Relaxed surfaces of InAlSb2 (I-42d)

Miller indices refer to the conventional cell with roughly a = 6.3 Å, c = 12.5 Å. A slab's termination, or an adsorbate's site, needn't be the most stable one. Unless it was free, the lattice is the bulk crystal's, which may come from another functional.

A (102) slab (10 Al, 10 In and 20 Sb atoms), relaxed in r2SCAN+rVV10:
40
Lattice="6.3457 0 0 0 17.8832 0 0 0 23.4684" pbc="T T F"
Sb 4.695 2.361 6.891
Sb 4.799 6.688 6.983
Sb 4.537 15.621 6.999
Sb 4.63 11.008 7.098
In 5.985 0.023 7.744
Al 5.985 4.481 7.793
Al 5.993 8.875 7.849
In 5.993 13.357 7.801
In 3.363 2.222 9.411
In 3.344 6.677 9.433
Sb 1.726 8.994 9.448
Al 3.328 11.134 9.427
Al 3.348 15.619 9.396
Sb 1.611 4.444 9.537
Sb 1.879 13.381 9.486
Sb 1.762 17.773 9.569
Sb 4.859 15.726 11.625
Sb 5.01 2.203 11.734
Sb 4.714 11.144 11.734
In 0.11 13.387 11.7
Al 0.146 17.856 11.701
Al 0.146 4.432 11.768
Sb 4.859 6.563 11.844
In 0.11 8.901 11.768
Sb 1.762 4.516 13.899
Sb 1.611 17.844 13.931
Sb 1.879 8.908 13.983
Al 3.328 11.155 14.041
Sb 1.726 13.295 14.02
In 3.344 15.612 14.036
In 3.363 2.183 14.058
Al 3.348 6.67 14.073
Al 5.993 13.414 15.62
In 5.985 4.382 15.724
In 5.993 8.931 15.668
Al 5.985 17.808 15.675
Sb 4.63 11.28 16.37
Sb 4.537 6.667 16.47
Sb 4.799 15.6 16.485
Sb 4.695 2.044 16.577

A (101) slab (12 Al, 12 In and 24 Sb atoms), relaxed in r2SCAN+rVV10:
48
Lattice="6.3457 0 0 0 14.1069 0 0 0 31.3424" pbc="T T F"
Sb 5.406 12.748 7.447
Sb 4.732 7.658 8.347
In 1.825 3.403 8.474
In 6.056 10.181 8.49
Sb 1.242 0.323 8.564
Al 3.353 12.828 9.285
Al 6.122 5.693 9.549
Sb 4.747 3.388 9.793
Sb 2.026 10.575 10.012
Al 3.374 8.334 10.577
Al 6.311 1.332 10.727
Sb 1.705 6.332 11.264
Sb 4.731 13.457 11.47
In 3.288 4.134 12.118
In 0.129 11.288 12.079
Sb 1.488 2.073 12.823
Sb 4.742 9.119 12.755
In 0.102 7.01 13.502
In 3.171 14.079 13.691
Sb 4.843 4.843 14.361
Sb 1.606 11.866 14.414
Al 3.252 9.824 14.882
Al 0.072 2.785 14.967
Sb 1.817 7.689 15.615
Sb 4.99 0.667 15.727
Al 3.245 5.571 16.376
Al 0.079 12.64 16.46
Sb 4.779 10.598 16.929
Sb 1.67 3.514 16.981
In 6.344 8.385 17.652
In 3.275 1.346 17.84
Sb 4.661 6.283 18.52
Sb 1.569 13.344 18.587
In 0.115 4.223 19.224
In 3.302 11.175 19.264
Sb 1.558 9.007 19.872
Sb 4.877 2.025 20.079
Al 3.138 7.024 20.615
Al 0.201 0.023 20.766
Sb 5.199 11.888 21.331
Sb 1.574 4.969 21.549
Al 2.95 2.663 21.794
Al 0.18 9.635 22.058
Sb 4.414 8.033 22.778
In 4.998 4.953 22.869
In 2.883 12.283 22.853
Sb 1.559 0.699 22.995
Sb 2.233 9.715 23.896

A (116) slab (12 Al, 12 In and 24 Sb atoms), relaxed in r2SCAN+rVV10 with the first 16 atoms held:
48
Lattice="8.9742 0 0 0 14.8624 0 0 0 24.3647" pbc="T T F"
In 0 6.734 10.974
Al 4.487 6.734 10.974
In 2.244 14.165 10.974
Al 6.731 14.165 10.974
Sb 2.15 2.088 11.409
Sb 0.094 9.519 11.409
Sb 6.825 1.918 11.489
Sb 4.393 9.349 11.489
Al 0 2.67 12.876
In 4.487 2.67 12.876
Al 2.244 10.101 12.876
In 6.731 10.101 12.876
Sb 4.581 5.455 13.311
Sb 6.637 12.886 13.311
Sb 8.88 5.285 13.391
Sb 2.337 12.716 13.391
Sb 0.096 3.04 7.328
Sb 2.147 10.471 7.328
Sb 4.425 2.88 7.43
Sb 6.793 10.311 7.43
In 0.967 0.46 7.824
In 1.277 7.891 7.824
Al 3.67 0.481 7.983
Al 7.548 7.913 7.983
In 6.783 3.201 8.935
Al 2.232 3.355 8.948
In 4.434 10.632 8.935
Al 0.012 10.786 8.948
Sb 2.356 5.961 9.601
Sb 6.616 6.03 9.56
Sb 8.862 13.392 9.601
Sb 4.602 13.461 9.56
Al 6.67 5.819 14.855
In 2.274 5.932 14.862
Al 4.548 13.25 14.855
In 8.944 13.363 14.862
Sb 4.466 1.04 15.264
Sb 0.171 1.407 15.284
Sb 6.752 8.471 15.264
Sb 2.072 8.839 15.284
Al 2.474 2.469 16.149
Al 8.744 9.901 16.149
In 6.692 2.44 16.213
In 4.526 9.871 16.213
Sb 5.956 4.868 17.312
Sb 5.262 12.299 17.312
Sb 3.051 4.725 17.354
Sb 8.167 12.156 17.354
